Relaxed crystal structures

Ca3Ir4Ga4 (I-43m), relaxed in r2SCAN:
{"group": "I-43m", "cell": {"a": 7.618}, "sites": [["Ca", "6b", 0, 0.5, 0.5], ["Ir", "8c", 0.1291, 0.1291, 0.1291], ["Ga", "8c", 0.3087, 0.3087, 0.3087]]}

Sr3Ir4Sn4 (I-43m), relaxed in r2SCAN:
{"group": "I-43m", "cell": {"a": 8.113}, "sites": [["Sr", "6b", 0, 0.5, 0.5], ["Ir", "8c", 0.1248, 0.1248, 0.1248], ["Sn", "8c", 0.3074, 0.3074, 0.3074]]}

La3Ir4Ge4 (I-43m), relaxed in r2SCAN:
{"group": "I-43m", "cell": {"a": 7.698}, "sites": [["La", "6b", 0, 0.5, 0.5], ["Ir", "8c", 0.1322, 0.1322, 0.1322], ["Ge", "8c", 0.3107, 0.3107, 0.3107]]}

La3Ir4Ga4 (I-43m), relaxed in r2SCAN:
{"group": "I-43m", "cell": {"a": 7.712}, "sites": [["La", "6b", 0, 0.5, 0.5], ["Ir", "8c", 0.128, 0.128, 0.128], ["Ga", "8c", 0.3072, 0.3072, 0.3072]]}

Na3Ir4Ge4 (I-43m), relaxed in r2SCAN:
{"group": "I-43m", "cell": {"a": 7.526}, "sites": [["Na", "6b", 0, 0.5, 0.5], ["Ir", "8c", 0.134, 0.134, 0.134], ["Ge", "8c", 0.3141, 0.3141, 0.3141]]}

La3Ir4Zn4 (I-43m), relaxed in PBE:
{"group": "I-43m", "cell": {"a": 7.758}, "sites": [["La", "6b", 0, 0.5, 0.5], ["Ir", "8c", 0.123, 0.123, 0.123], ["Zn", "8c", 0.3036, 0.3036, 0.3036]]}

Ca3Ir4Si4 (I-43m), relaxed in r2SCAN:
{"group": "I-43m", "cell": {"a": 7.421}, "sites": [["Ca", "6b", 0, 0.5, 0.5], ["Ir", "8c", 0.139, 0.139, 0.139], ["Si", "8c", 0.3167, 0.3167, 0.3167]]}

Ca3Ir4Al4 (I-43m), relaxed in r2SCAN:
{"group": "I-43m", "cell": {"a": 7.612}, "sites": [["Ca", "6b", 0, 0.5, 0.5], ["Ir", "8c", 0.1321, 0.1321, 0.1321], ["Al", "8c", 0.3124, 0.3124, 0.3124]]}

Na3Ir4Sb4 (I-43m), relaxed in PBE:
{"group": "I-43m", "cell": {"a": 8.027}, "sites": [["Na", "6b", 0, 0.5, 0.5], ["Ir", "8c", 0.1293, 0.1293, 0.1293], ["Sb", "8c", 0.3108, 0.3108, 0.3108]]}

Na3Ir4As4 (I-43m), relaxed in r2SCAN:
{"group": "I-43m", "cell": {"a": 7.517}, "sites": [["Na", "6b", 0, 0.5, 0.5], ["Ir", "8c", 0.1355, 0.1355, 0.1355], ["As", "8c", 0.3143, 0.3143, 0.3143]]}

Sr3Ir4In4 (I-43m), relaxed in r2SCAN:
{"group": "I-43m", "cell": {"a": 8.155}, "sites": [["Sr", "6b", 0, 0.5, 0.5], ["Ir", "8c", 0.1173, 0.1173, 0.1173], ["In", "8c", 0.3003, 0.3003, 0.3003]]}

Sr3Ir4Sb4 (I-43m), relaxed in PBE:
{"group": "I-43m", "cell": {"a": 8.202}, "sites": [["Sr", "6b", 0, 0.5, 0.5], ["Ir", "8c", 0.1395, 0.1395, 0.1395], ["Sb", "8c", 0.3183, 0.3183, 0.3183]]}

K3Ir4Sb4 (I-43m), relaxed in r2SCAN:
{"group": "I-43m", "cell": {"a": 8.106}, "sites": [["K", "6b", 0, 0.5, 0.5], ["Ir", "8c", 0.1268, 0.1268, 0.1268], ["Sb", "8c", 0.3108, 0.3108, 0.3108]]}
